Relaxed point defects in ScHf3N (Pmn21)

Each is one defect in a periodic cell, named by the atoms that it adds and removes. Nearby atoms may have rearranged, and its site needn't be the most stable one. Unless it was free, the lattice is the bulk crystal's, which may come from another functional.

Cu in place of one Sc atom (CuHf36N12Sc11), relaxed in r2SCAN:
60
Lattice="6.445 5.637 -5.1388 -6.445 5.637 -5.1388 0 0 15.4163" pbc="T T T"
Hf 0 10.349 -7.724
N 0 8.526 -6.418
Hf -3.238 6.551 -5.151
Sc 0 6.615 -5.171
Hf 3.238 6.551 -5.151
Hf -1.643 9.267 -5.098
Hf 1.643 9.267 -5.098
N -3.269 8.354 -3.86
N 3.269 8.354 -3.86
Sc -3.193 4.644 -2.567
Sc 3.193 4.644 -2.567
Hf 0 4.72 -2.619
Hf 0 10.303 -2.589
Hf -1.613 7.617 -2.532
Hf 1.613 7.617 -2.532
N 0 2.931 -1.334
N 0 8.506 -1.279
Hf -3.211 6.588 0.001
Sc 0 6.607 -0.013
Hf 3.211 6.588 0.001
Hf -1.609 9.295 0.046
Hf 1.609 9.295 0.046
Hf -1.567 3.633 0.057
Hf 1.567 3.633 0.057
Cu 0 0.831 0.262
N -3.212 8.4 1.296
N 3.212 8.4 1.296
Sc -3.21 4.642 2.546
Sc 3.21 4.642 2.546
Hf -1.564 1.959 2.594
Hf 1.564 1.959 2.594
Hf 0 4.701 2.581
Hf -1.595 7.663 2.634
Hf 1.595 7.663 2.634
Hf 0 10.384 2.6
N 0 2.88 3.866
N 0 8.598 3.898
Sc 0 0.976 5.128
Hf -3.213 6.607 5.137
Hf 3.213 6.607 5.137
Sc 0 6.666 5.135
Hf -1.626 3.643 5.176
Hf 1.626 3.643 5.176
Hf -1.651 9.341 5.2
Hf 1.651 9.341 5.2
N -3.231 8.401 6.444
N 3.231 8.401 6.444
Hf -1.603 1.977 7.745
Hf 1.603 1.977 7.745
Sc -3.196 4.661 7.683
Hf 0 4.679 7.69
Sc 3.196 4.661 7.683
Hf -1.616 7.634 7.754
Hf 1.616 7.634 7.754
N 0 2.872 8.993
Sc 0 0.98 10.289
Hf -1.617 3.658 10.32
Hf 1.617 3.658 10.32
Hf -1.569 1.968 12.896
Hf 1.569 1.968 12.896

Cu in place of one Hf atom (CuHf35N12Sc12), relaxed in r2SCAN:
60
Lattice="6.445 5.637 -5.1388 -6.445 5.637 -5.1388 0 0 15.4163" pbc="T T T"
Hf 0.004 10.341 -7.707
N 0.004 8.527 -6.4
Hf -3.227 6.617 -5.114
Sc 0.004 6.638 -5.115
Hf 3.235 6.617 -5.114
Hf -1.624 9.297 -5.085
Hf 1.633 9.296 -5.085
Sc -3.227 4.67 -2.581
Sc 3.235 4.67 -2.581
Hf 0.003 4.679 -2.55
Hf -1.627 7.651 -2.517
Hf 1.636 7.651 -2.516
Hf 0.005 10.326 -2.547
N 0.004 2.854 -1.267
N 0.004 8.495 -1.262
Sc 0.004 0.959 -0.027
Hf -1.588 3.667 0.035
Hf 1.597 3.667 0.035
Hf -3.257 6.612 -0.013
Sc 0.004 6.573 0.031
Hf 3.266 6.611 -0.013
Hf -1.624 9.275 0.047
Hf 1.633 9.274 0.047
N -3.163 2.826 1.324
N 3.172 2.826 1.324
N -3.238 8.408 1.295
N 3.246 8.406 1.295
Cu 0.008 4.647 2.436
Hf -1.55 2.001 2.62
Hf 1.559 2.002 2.62
Sc -3.202 4.715 2.571
Sc 3.211 4.714 2.571
Hf -1.658 7.578 2.598
Hf 1.665 7.577 2.597
Hf 0.004 10.244 2.564
N 0.004 8.398 3.843
N 0.004 2.895 3.907
Sc 0.005 6.545 5.101
Hf -3.257 6.597 5.147
Hf 3.265 6.597 5.147
Sc 0.005 0.95 5.158
Hf -1.589 3.677 5.188
Hf 1.597 3.678 5.187
Hf -1.603 9.253 5.163
Hf 1.61 9.254 5.164
N -3.207 8.405 6.44
N 3.215 8.405 6.44
Sc -3.232 4.655 7.708
Hf 0.004 4.696 7.687
Sc 3.24 4.655 7.709
Hf -1.592 1.991 7.761
Hf 1.6 1.992 7.76
Hf -1.586 7.622 7.754
Hf 1.594 7.623 7.754
N 0.004 2.898 9.022
Sc 0.004 0.987 10.283
Hf -1.616 3.662 10.333
Hf 1.623 3.663 10.333
Hf -1.616 1.991 12.901
Hf 1.623 1.991 12.9

Cu in place of one N atom (CuHf36N11Sc12), relaxed in r2SCAN:
60
Lattice="6.445 5.637 -5.1388 -6.445 5.637 -5.1388 0 0 15.4163" pbc="T T T"
Hf 0 10.336 -7.678
N 0 8.455 -6.441
Hf -3.24 6.595 -5.17
Sc 0 6.573 -5.169
Hf 3.24 6.595 -5.17
Hf -1.599 9.207 -5.12
Hf 1.599 9.207 -5.12
N -3.194 8.415 -3.85
N 3.194 8.415 -3.85
Sc -3.226 4.658 -2.583
Hf 0 4.68 -2.604
Sc 3.226 4.658 -2.583
Hf -1.604 7.569 -2.515
Hf 1.604 7.569 -2.515
Hf 0 10.252 -2.449
N 0 2.894 -1.285
N 0 8.443 -1.252
Sc 0 0.995 -0.014
Hf -1.615 3.678 0.039
Hf 1.615 3.678 0.039
Hf -3.294 6.63 -0.038
Sc 0 6.594 0
Hf 3.294 6.63 -0.038
Hf -1.6 9.299 0.047
Hf 1.6 9.299 0.047
N -3.222 8.419 1.276
N 3.222 8.419 1.276
Hf -1.682 1.943 2.52
Hf 1.682 1.943 2.52
Sc -3.276 4.687 2.507
Hf 0 4.714 2.536
Sc 3.276 4.687 2.507
Hf -1.605 7.612 2.609
Hf 1.605 7.612 2.609
Hf 0 10.326 2.578
N 0 8.516 3.86
Cu 0 2.521 4.425
Hf -3.292 6.634 5.091
Sc 0 6.644 5.092
Hf 3.292 6.634 5.091
Hf -1.802 3.959 5.237
Hf 1.802 3.959 5.237
Hf -1.615 9.308 5.18
Hf 1.615 9.308 5.18
Sc 0 0.457 5.451
N -3.219 8.412 6.42
N 3.219 8.412 6.42
Hf -1.601 2.04 7.714
Hf 1.601 2.04 7.714
Sc -3.272 4.69 7.729
Hf 0 4.735 7.663
Sc 3.272 4.69 7.729
Hf -1.593 7.591 7.722
Hf 1.593 7.591 7.722
N 0 2.924 8.98
Sc 0 1.014 10.242
Hf -1.612 3.679 10.309
Hf 1.612 3.679 10.309
Hf -1.603 2.003 12.876
Hf 1.603 2.003 12.876

W in place of one Sc atom (Hf36N12Sc11W), relaxed in r2SCAN:
60
Lattice="6.445 5.637 -5.1388 -6.445 5.637 -5.1388 0 0 15.4163" pbc="T T T"
Hf 0.004 10.359 -7.753
N 0.004 8.528 -6.412
Hf -3.324 6.584 -5.152
Hf 3.333 6.584 -5.153
Sc 0.004 6.6 -5.143
Hf -1.627 9.278 -5.09
Hf 1.635 9.278 -5.09
N -3.234 8.38 -3.847
N 3.242 8.38 -3.847
Sc -3.188 4.65 -2.564
Sc 3.197 4.65 -2.564
Hf 0.004 10.292 -2.569
Hf 0.004 4.629 -2.538
Hf -1.619 7.605 -2.518
Hf 1.627 7.605 -2.518
N 0.004 8.49 -1.273
N 0.005 2.811 -1.231
W 0.004 1.052 0.004
Hf -3.233 6.6 0.001
Sc 0.004 6.601 -0.008
Hf 3.241 6.599 0.001
Hf -1.594 3.663 0.059
Hf 1.602 3.663 0.059
Hf -1.602 9.298 0.051
Hf 1.61 9.298 0.051
N -3.202 8.409 1.299
N 3.21 8.409 1.299
Hf -1.559 1.957 2.559
Hf 1.568 1.957 2.56
Sc -3.216 4.653 2.555
Hf 0.004 4.709 2.587
Sc 3.225 4.653 2.555
Hf -1.587 7.644 2.63
Hf 1.595 7.644 2.63
Hf 0.004 10.395 2.678
N 0.004 2.867 3.857
N 0.004 8.549 3.889
Hf -3.214 6.605 5.138
Sc 0.004 6.639 5.137
Hf 3.222 6.605 5.138
Sc 0.004 0.989 5.157
Hf -1.621 3.65 5.172
Hf 1.629 3.65 5.172
Hf -1.621 9.331 5.206
Hf 1.629 9.331 5.206
N -3.219 8.406 6.438
N 3.228 8.406 6.438
Hf -1.607 1.989 7.747
Hf 1.615 1.989 7.747
Sc -3.193 4.661 7.693
Hf 0.004 4.673 7.694
Sc 3.201 4.661 7.693
Hf -1.604 7.625 7.763
Hf 1.612 7.625 7.763
N 0.004 2.87 9.002
Sc 0.004 0.976 10.251
Hf -1.611 3.665 10.317
Hf 1.619 3.665 10.317
Hf -1.596 1.967 12.892
Hf 1.604 1.967 12.892

W in place of one Hf atom (Hf35N12Sc12W), relaxed in r2SCAN:
60
Lattice="6.445 5.637 -5.1388 -6.445 5.637 -5.1388 0 0 15.4163" pbc="T T T"
Hf 0.038 10.344 -7.681
N -0.009 8.514 -6.398
Hf -3.259 6.601 -5.103
Sc -0.016 6.616 -5.127
Hf 3.231 6.599 -5.126
Hf -1.645 9.283 -5.073
Hf 1.604 9.285 -5.084
N -3.252 8.382 -3.792
N 3.227 8.417 -3.838
Sc -3.241 4.68 -2.594
Hf 0.006 4.676 -2.561
Sc 3.233 4.663 -2.573
Hf -0.009 10.317 -2.567
Hf -1.624 7.618 -2.502
Hf 1.611 7.626 -2.519
N -0.002 2.872 -1.256
N 0.005 8.51 -1.268
Hf -3.28 6.62 -0.088
Sc 0.028 1 0.038
Hf -1.638 3.688 0.029
Sc 0.002 6.609 -0.012
Hf 3.245 6.589 -0.003
Hf 1.635 9.289 0.047
Hf 1.597 3.642 0.085
Hf -1.599 9.298 0.057
N -3.221 8.378 1.277
N 3.239 8.396 1.289
Hf -1.576 1.988 2.586
W 1.629 2.075 2.645
Sc 3.216 4.649 2.581
Sc -3.213 4.667 2.561
Hf 0.028 4.663 2.551
Hf -1.602 7.612 2.613
Hf 1.61 7.62 2.612
Hf 0.005 10.316 2.571
N 0.032 2.852 3.832
N 0.002 8.512 3.867
Sc 0.024 0.987 5.105
Hf -3.217 6.6 5.134
Sc 0.005 6.606 5.12
Hf 3.231 6.594 5.143
Hf -1.587 3.643 5.165
Hf 1.634 3.647 5.153
Hf -1.606 9.296 5.196
Hf 1.626 9.275 5.187
N -3.211 8.404 6.444
N 3.227 8.4 6.444
Hf 1.608 1.981 7.75
Sc -3.209 4.659 7.694
Hf 0.012 4.678 7.703
Sc 3.228 4.652 7.693
Hf -1.592 1.984 7.751
Hf -1.597 7.622 7.764
Hf 1.603 7.623 7.764
N 0.004 2.881 9.008
Sc 0.009 0.984 10.274
Hf -1.614 3.659 10.326
Hf 1.629 3.655 10.327
Hf -1.602 1.984 12.9
Hf 1.612 1.987 12.908

W in place of one N atom (Hf36N11Sc12W), relaxed in r2SCAN:
60
Lattice="6.445 5.637 -5.1388 -6.445 5.637 -5.1388 0 0 15.4163" pbc="T T T"
Hf 0 10.343 -7.657
N 0 8.5 -6.425
Hf -3.184 6.591 -5.19
Sc 0 6.614 -5.162
Hf 3.184 6.591 -5.19
Hf -1.602 9.286 -5.105
Hf 1.602 9.286 -5.105
N -3.173 8.438 -3.873
N 3.173 8.438 -3.873
Sc -3.18 4.637 -2.568
Sc 3.18 4.637 -2.568
Hf 0 4.67 -2.582
Hf -1.584 7.594 -2.522
Hf 1.584 7.594 -2.522
Hf 0 10.3 -2.505
N 0 2.863 -1.287
N 0 8.496 -1.26
Sc 0 6.613 -0.055
Sc 0 0.958 -0.05
Hf -1.633 3.665 0.023
Hf 1.633 3.665 0.023
Hf -3.265 6.627 -0.032
Hf 3.265 6.627 -0.032
Hf -1.59 9.312 0.059
Hf 1.59 9.312 0.059
N -3.187 8.385 1.326
N 3.187 8.385 1.326
Hf -1.787 1.716 2.409
Hf 1.787 1.716 2.409
Hf 0 4.883 2.358
Sc -3.203 4.626 2.593
Sc 3.203 4.626 2.593
Hf -1.589 7.624 2.631
Hf 1.589 7.624 2.631
Hf 0 10.321 2.599
W 0 2.805 3.888
N 0 8.513 3.893
Hf -3.278 6.621 5.124
Sc 0 6.576 5.069
Hf 3.278 6.621 5.124
Hf -1.601 9.31 5.207
Hf 1.601 9.31 5.207
Sc 0 0.744 5.38
Hf -1.792 3.911 5.353
Hf 1.792 3.911 5.353
N -3.209 8.406 6.438
N 3.209 8.406 6.438
Hf 0 4.727 7.732
Hf -1.58 7.597 7.737
Hf 1.58 7.597 7.737
Hf -1.614 1.999 7.768
Hf 1.614 1.999 7.768
Sc -3.275 4.673 7.763
Sc 3.275 4.673 7.763
N 0 2.893 9.016
Sc 0 0.994 10.278
Hf -1.615 3.655 10.328
Hf 1.615 3.655 10.328
Hf -1.606 1.987 12.884
Hf 1.606 1.987 12.884

La in place of one Sc atom (Hf36LaN12Sc11), relaxed in r2SCAN:
60
Lattice="6.445 5.637 -5.1388 -6.445 5.637 -5.1388 0 0 15.4163" pbc="T T T"
Hf 0.004 10.276 -7.651
N 0.004 8.489 -6.4
Hf -3.181 6.62 -5.141
Sc 0.004 6.627 -5.149
Hf 3.189 6.62 -5.141
Hf -1.607 9.306 -5.09
Hf 1.615 9.306 -5.09
N -3.207 8.423 -3.839
N 3.215 8.423 -3.839
Sc -3.242 4.678 -2.596
Hf 0.004 4.727 -2.612
Sc 3.25 4.678 -2.596
Hf 0.004 10.333 -2.567
Hf -1.591 7.637 -2.522
Hf 1.599 7.637 -2.522
N 0.004 2.992 -1.319
N 0.004 8.532 -1.266
Hf -1.634 3.696 0.039
Hf 1.642 3.696 0.039
Hf -3.218 6.6 -0.014
Sc 0.004 6.629 -0.007
Hf 3.227 6.6 -0.014
La 0.004 0.852 0.054
Hf -1.619 9.294 0.056
Hf 1.628 9.294 0.055
N -3.222 8.393 1.301
N 3.23 8.393 1.301
Hf 0.004 10.289 2.539
Hf -1.635 2.014 2.648
Hf 1.643 2.014 2.648
Sc -3.226 4.673 2.564
Hf 0.004 4.682 2.556
Sc 3.234 4.673 2.564
Hf -1.603 7.6 2.614
Hf 1.612 7.6 2.614
N 0.004 2.887 3.87
N 0.004 8.486 3.871
Sc 0.004 0.986 5.124
Hf -3.228 6.58 5.136
Sc 0.004 6.585 5.136
Hf 3.237 6.58 5.136
Hf -1.615 3.659 5.192
Hf 1.623 3.659 5.192
Hf -1.623 9.201 5.185
Hf 1.631 9.201 5.185
N -3.222 8.396 6.446
N 3.23 8.396 6.446
Sc -3.221 4.653 7.708
Hf 0.004 4.671 7.717
Sc 3.23 4.653 7.708
Hf -1.598 1.977 7.757
Hf 1.607 1.977 7.757
Hf -1.605 7.608 7.767
Hf 1.613 7.608 7.767
N 0.004 2.869 9.012
Sc 0.004 0.982 10.28
Hf -1.611 3.651 10.321
Hf 1.62 3.651 10.321
Hf -1.606 2.028 12.884
Hf 1.614 2.028 12.884

La in place of one Hf atom (Hf35LaN12Sc12, net moment 0.7 μB), relaxed in r2SCAN:
60
Lattice="6.445 5.637 -5.1388 -6.445 5.637 -5.1388 0 0 15.4163" pbc="T T T"
Hf 0.004 10.303 -7.707
N 0.004 8.494 -6.409
Hf -3.211 6.583 -5.14
Sc 0.004 6.602 -5.148
Hf 3.219 6.584 -5.14
Hf -1.602 9.278 -5.089
Hf 1.611 9.278 -5.089
N -3.217 8.386 -3.834
N 3.225 8.386 -3.834
Sc -3.219 4.657 -2.566
Sc 3.228 4.656 -2.566
Hf 0.004 10.308 -2.567
Hf 0.004 4.678 -2.546
Hf -1.6 7.617 -2.526
Hf 1.608 7.616 -2.526
N 0.004 2.85 -1.272
N 0.004 8.528 -1.274
Sc 0.004 6.656 -0.082
Sc 0.004 0.976 0.008
Hf -1.65 3.609 0.001
Hf 1.659 3.609 0.002
Hf -3.188 6.582 0.023
Hf 3.196 6.583 0.022
Hf -1.616 9.303 0.043
Hf 1.625 9.303 0.043
N -3.224 8.415 1.298
N 3.232 8.415 1.298
La 0.005 4.846 2.518
Hf -1.602 1.946 2.631
Hf 1.61 1.946 2.631
Sc -3.268 4.651 2.566
Sc 3.277 4.652 2.566
Hf -1.628 7.719 2.625
Hf 1.636 7.718 2.624
Hf 0.004 10.344 2.557
N 0.005 2.755 3.925
N 0.004 8.54 3.881
Hf -3.215 6.608 5.137
Hf 3.223 6.608 5.137
Sc 0.004 0.923 5.172
Hf -1.612 3.615 5.191
Hf 1.62 3.615 5.192
Sc 0.004 6.661 5.195
Hf -1.621 9.315 5.192
Hf 1.629 9.315 5.191
N -3.224 8.409 6.437
N 3.232 8.41 6.437
Sc -3.202 4.683 7.698
Hf 0.004 4.677 7.688
Sc 3.21 4.683 7.698
Hf -1.596 1.991 7.757
Hf 1.604 1.991 7.757
Hf -1.608 7.621 7.754
Hf 1.616 7.621 7.754
N 0.004 2.881 9.007
Sc 0.004 0.983 10.262
Hf -1.612 3.663 10.324
Hf 1.621 3.663 10.324
Hf -1.599 1.978 12.887
Hf 1.607 1.978 12.887

La in place of one N atom (Hf36LaN11Sc12), relaxed in r2SCAN:
60
Lattice="6.445 5.637 -5.1388 -6.445 5.637 -5.1388 0 0 15.4163" pbc="T T T"
Hf 0 10.313 -7.693
N 0 8.488 -6.429
Hf -3.179 6.577 -5.176
Sc 0 6.606 -5.165
Hf 3.179 6.577 -5.176
Hf -1.594 9.29 -5.108
Hf 1.594 9.29 -5.108
N -3.159 8.431 -3.874
N 3.159 8.431 -3.874
Sc -3.18 4.639 -2.573
Sc 3.18 4.639 -2.573
Hf 0 4.668 -2.573
Hf -1.575 7.599 -2.536
Hf 1.575 7.599 -2.536
Hf 0 10.313 -2.527
N 0 2.859 -1.269
N 0 8.527 -1.273
Sc 0 6.65 -0.11
Sc 0 0.952 -0.02
Hf -1.635 3.641 0.039
Hf 1.635 3.641 0.039
Hf -3.218 6.615 -0.001
Hf 3.218 6.615 -0.001
Hf -1.579 9.325 0.061
Hf 1.579 9.325 0.061
N -3.158 8.375 1.35
N 3.158 8.375 1.35
Hf 0 5.036 2.214
Hf -1.847 1.68 2.428
Hf 1.847 1.68 2.428
Sc -3.222 4.634 2.567
Sc 3.222 4.634 2.567
Hf -1.586 7.632 2.635
Hf 1.586 7.632 2.635
Hf 0 10.32 2.605
La 0 3.06 3.776
N 0 8.507 3.907
Hf -3.28 6.604 5.149
Sc 0 6.585 5.111
Hf 3.28 6.604 5.149
Hf -1.609 9.294 5.212
Hf 1.609 9.294 5.212
Sc 0 0.721 5.348
Hf -1.856 3.883 5.379
Hf 1.856 3.883 5.379
N -3.219 8.396 6.446
N 3.219 8.396 6.446
Hf 0 4.692 7.702
Hf -1.588 7.592 7.743
Hf 1.588 7.592 7.743
Hf -1.615 1.982 7.77
Hf 1.615 1.982 7.77
Sc -3.279 4.668 7.776
Sc 3.279 4.668 7.776
N 0 2.886 9.014
Sc 0 0.988 10.289
Hf -1.614 3.647 10.333
Hf 1.614 3.647 10.333
Hf -1.6 1.977 12.895
Hf 1.6 1.977 12.895

Sr in place of one Sc atom (Hf36N12Sc11Sr), relaxed in r2SCAN:
60
Lattice="6.445 5.637 -5.1388 -6.445 5.637 -5.1388 0 0 15.4163" pbc="T T T"
Hf 0 10.274 -7.636
N 0 8.483 -6.398
Hf -3.157 6.608 -5.141
Sc 0 6.628 -5.149
Hf 3.157 6.608 -5.141
Hf -1.613 9.299 -5.089
Hf 1.613 9.299 -5.089
N -3.226 8.411 -3.844
N 3.226 8.411 -3.844
Sc -3.251 4.673 -2.592
Hf 0 4.732 -2.618
Sc 3.251 4.673 -2.592
Hf 0 10.33 -2.571
Hf -1.594 7.634 -2.528
Hf 1.594 7.634 -2.528
N 0 2.991 -1.33
N 0 8.525 -1.271
Sr 0 0.829 0.034
Hf -1.632 3.695 0.038
Hf 1.632 3.695 0.038
Hf -3.218 6.595 -0.011
Sc 0 6.628 -0.007
Hf 3.218 6.595 -0.011
Hf -1.626 9.289 0.047
Hf 1.626 9.289 0.047
N -3.228 8.389 1.301
N 3.228 8.389 1.301
Hf 0 10.275 2.495
Sc -3.227 4.667 2.563
Hf 0 4.682 2.557
Sc 3.227 4.667 2.563
Hf -1.609 7.605 2.613
Hf 1.609 7.605 2.613
Hf -1.635 2.017 2.663
Hf 1.635 2.017 2.663
N 0 2.894 3.878
N 0 8.513 3.871
Sc 0 0.98 5.115
Hf -3.231 6.577 5.135
Sc 0 6.596 5.134
Hf 3.231 6.577 5.135
Hf -1.619 3.658 5.196
Hf 1.619 3.658 5.196
Hf -1.643 9.204 5.181
Hf 1.643 9.204 5.181
N -3.229 8.392 6.446
N 3.229 8.392 6.446
Sc -3.23 4.653 7.705
Hf 0 4.674 7.717
Sc 3.23 4.653 7.705
Hf -1.6 1.975 7.758
Hf 1.6 1.975 7.758
Hf -1.608 7.609 7.762
Hf 1.608 7.609 7.762
N 0 2.869 9.01
Sc 0 0.98 10.286
Hf -1.615 3.648 10.322
Hf 1.615 3.648 10.322
Hf -1.604 2.022 12.883
Hf 1.604 2.022 12.883

Sr in place of one Hf atom (Hf35N12Sc12Sr, net moment 1.7 μB), relaxed in r2SCAN:
60
Lattice="6.445 5.637 -5.1388 -6.445 5.637 -5.1388 0 0 15.4163" pbc="T T T"
Hf 0 10.302 -7.714
N 0 8.497 -6.408
Hf -3.212 6.582 -5.139
Sc 0 6.605 -5.143
Hf 3.212 6.582 -5.139
Hf -1.607 9.277 -5.088
Hf 1.607 9.277 -5.088
N -3.245 8.399 -3.83
N 3.245 8.399 -3.83
Sc -3.221 4.658 -2.573
Sc 3.221 4.658 -2.573
Hf 0 10.303 -2.568
Hf 0 4.672 -2.544
Hf -1.613 7.622 -2.53
Hf 1.613 7.622 -2.53
N 0 2.832 -1.284
N 0 8.525 -1.278
Sc 0 6.657 -0.095
Sc 0 0.981 0.011
Hf -1.66 3.6 -0.035
Hf 1.66 3.6 -0.035
Hf -3.183 6.578 0.018
Hf 3.183 6.578 0.018
Hf -1.619 9.301 0.044
Hf 1.619 9.301 0.044
N -3.23 8.412 1.297
N 3.23 8.412 1.297
Hf -1.596 1.923 2.632
Hf 1.596 1.923 2.632
Sc -3.291 4.661 2.561
Sc 3.291 4.661 2.561
Sr 0 4.85 2.551
Hf -1.639 7.725 2.625
Hf 1.639 7.725 2.625
Hf 0 10.339 2.554
N 0 2.746 3.943
N 0 8.53 3.879
Hf -3.21 6.602 5.133
Hf 3.21 6.602 5.133
Sc 0 0.908 5.18
Hf -1.613 3.606 5.199
Hf 1.613 3.606 5.199
Sc 0 6.676 5.223
Hf -1.624 9.316 5.189
Hf 1.624 9.316 5.189
N -3.228 8.408 6.432
N 3.228 8.408 6.432
Sc -3.202 4.682 7.697
Hf 0 4.674 7.68
Sc 3.202 4.682 7.697
Hf -1.599 1.988 7.757
Hf 1.599 1.988 7.757
Hf -1.615 7.624 7.757
Hf 1.615 7.624 7.757
N 0 2.879 9.007
Sc 0 0.977 10.257
Hf -1.619 3.658 10.319
Hf 1.619 3.658 10.319
Hf -1.604 1.968 12.877
Hf 1.604 1.968 12.877

Sr in place of one N atom (Hf36N11Sc12Sr), relaxed in r2SCAN:
60
Lattice="6.445 5.637 -5.1388 -6.445 5.637 -5.1388 0 0 15.4163" pbc="T T T"
Hf 0 10.329 -7.686
N 0 8.482 -6.44
Hf -3.183 6.583 -5.195
Sc 0 6.597 -5.182
Hf 3.183 6.583 -5.195
Hf -1.588 9.267 -5.118
Hf 1.588 9.267 -5.118
N -3.142 8.442 -3.884
N 3.142 8.442 -3.884
Sc -3.178 4.648 -2.583
Sc 3.178 4.648 -2.583
Hf 0 4.673 -2.6
Hf -1.571 7.576 -2.523
Hf 1.571 7.576 -2.523
Hf 0 10.263 -2.445
N 0 2.877 -1.27
N 0 8.467 -1.241
Sc 0 0.984 0.004
Hf -1.626 3.677 0.041
Hf 1.626 3.677 0.041
Hf -3.249 6.632 0.002
Sc 0 6.6 -0.045
Hf 3.249 6.632 0.002
Hf -1.574 9.323 0.074
Hf 1.574 9.323 0.074
N -3.166 8.416 1.32
N 3.166 8.416 1.32
Hf -1.878 1.753 2.393
Hf 1.878 1.753 2.393
Hf 0 4.944 2.412
Sc -3.246 4.65 2.555
Sc 3.246 4.65 2.555
Hf -1.578 7.633 2.63
Hf 1.578 7.633 2.63
Hf 0 10.345 2.612
N 0 8.531 3.9
Sr 0 2.485 3.996
Hf -3.287 6.621 5.127
Sc 0 6.596 5.087
Hf 3.287 6.621 5.127
Hf -1.612 9.316 5.202
Hf 1.612 9.316 5.202
Hf -1.872 3.954 5.296
Hf 1.872 3.954 5.296
Sc 0 0.575 5.536
N -3.219 8.408 6.432
N 3.219 8.408 6.432
Hf -1.617 2.032 7.73
Hf 1.617 2.032 7.73
Hf 0 4.716 7.666
Hf -1.588 7.599 7.727
Hf 1.588 7.599 7.727
Sc -3.275 4.687 7.76
Sc 3.275 4.687 7.76
N 0 2.904 8.988
Sc 0 1.004 10.264
Hf -1.608 3.664 10.318
Hf 1.608 3.664 10.318
Hf -1.597 1.997 12.889
Hf 1.597 1.997 12.889

Ag in place of one Sc atom (AgHf36N12Sc11), relaxed in r2SCAN:
60
Lattice="6.445 5.637 -5.1388 -6.445 5.637 -5.1388 0 0 15.4163" pbc="T T T"
Hf 0 10.326 -7.684
N 0 8.515 -6.412
Hf -3.218 6.553 -5.15
Sc 0 6.618 -5.172
Hf 3.218 6.553 -5.15
Hf -1.644 9.268 -5.094
Hf 1.644 9.268 -5.094
N -3.273 8.357 -3.86
N 3.273 8.357 -3.86
Sc -3.202 4.648 -2.569
Sc 3.202 4.648 -2.569
Hf 0 4.733 -2.635
Hf 0 10.303 -2.587
Hf -1.612 7.617 -2.531
Hf 1.612 7.617 -2.531
N 0 2.978 -1.356
N 0 8.506 -1.278
Hf -3.214 6.588 0
Sc 0 6.611 -0.01
Hf 3.214 6.588 0
Hf -1.612 9.294 0.046
Hf 1.612 9.294 0.046
Hf -1.575 3.656 0.058
Hf 1.575 3.656 0.058
Ag 0 0.787 0.176
N -3.213 8.398 1.298
N 3.213 8.398 1.298
Sc -3.212 4.645 2.549
Sc 3.212 4.645 2.549
Hf -1.573 1.973 2.614
Hf 1.573 1.973 2.614
Hf 0 4.702 2.579
Hf -1.597 7.658 2.634
Hf 1.597 7.658 2.634
Hf 0 10.37 2.584
N 0 2.886 3.872
N 0 8.591 3.897
Sc 0 0.978 5.13
Hf -3.217 6.602 5.139
Hf 3.217 6.602 5.139
Sc 0 6.662 5.138
Hf -1.626 3.647 5.182
Hf 1.626 3.647 5.182
Hf -1.656 9.322 5.199
Hf 1.656 9.322 5.199
N -3.233 8.399 6.446
N 3.233 8.399 6.446
Hf -1.603 1.975 7.747
Hf 1.603 1.975 7.747
Sc -3.199 4.659 7.685
Hf 0 4.678 7.694
Sc 3.199 4.659 7.685
Hf -1.618 7.629 7.757
Hf 1.618 7.629 7.757
N 0 2.87 8.993
Sc 0 0.978 10.287
Hf -1.616 3.658 10.318
Hf 1.616 3.658 10.318
Hf -1.571 1.974 12.891
Hf 1.571 1.974 12.891

Ag in place of one Hf atom (AgHf35N12Sc12), relaxed in r2SCAN:
60
Lattice="6.445 5.637 -5.1388 -6.445 5.637 -5.1388 0 0 15.4163" pbc="T T T"
Hf 0 10.329 -7.717
N 0 8.519 -6.402
Hf -3.229 6.608 -5.116
Sc 0 6.632 -5.117
Hf 3.229 6.608 -5.116
Hf -1.626 9.291 -5.086
Hf 1.626 9.291 -5.086
Sc -3.228 4.665 -2.581
Hf 0 4.673 -2.556
Sc 3.228 4.665 -2.581
Hf -1.637 7.647 -2.522
Hf 1.637 7.647 -2.522
Hf 0 10.316 -2.547
N 0 2.847 -1.276
N 0 8.497 -1.269
Sc 0 0.961 -0.022
Hf -1.604 3.65 0.013
Hf 1.604 3.65 0.013
Hf -3.247 6.602 -0.01
Sc 0 6.6 -0.015
Hf 3.247 6.602 -0.01
Hf -1.631 9.275 0.043
Hf 1.631 9.275 0.043
N -3.159 2.821 1.326
N 3.159 2.821 1.326
N -3.241 8.405 1.294
N 3.241 8.405 1.294
Ag 0 4.866 2.411
Hf -1.555 1.974 2.625
Hf 1.555 1.974 2.625
Sc -3.222 4.707 2.57
Sc 3.222 4.707 2.57
Hf -1.66 7.594 2.601
Hf 1.66 7.594 2.601
Hf 0 10.252 2.559
N 0 8.413 3.847
N 0 2.81 3.954
Hf -3.256 6.596 5.144
Sc 0 6.557 5.12
Hf 3.256 6.596 5.144
Sc 0 0.918 5.179
Hf -1.589 3.659 5.191
Hf 1.589 3.659 5.191
Hf -1.609 9.256 5.165
Hf 1.609 9.256 5.165
N -3.212 8.401 6.437
N 3.212 8.401 6.437
Sc -3.231 4.656 7.705
Hf 0 4.688 7.687
Sc 3.231 4.656 7.705
Hf -1.598 1.987 7.761
Hf 1.598 1.987 7.761
Hf -1.594 7.618 7.755
Hf 1.594 7.618 7.755
N 0 2.892 9.021
Sc 0 0.982 10.28
Hf -1.621 3.659 10.329
Hf 1.621 3.659 10.329
Hf -1.618 1.982 12.895
Hf 1.618 1.982 12.895
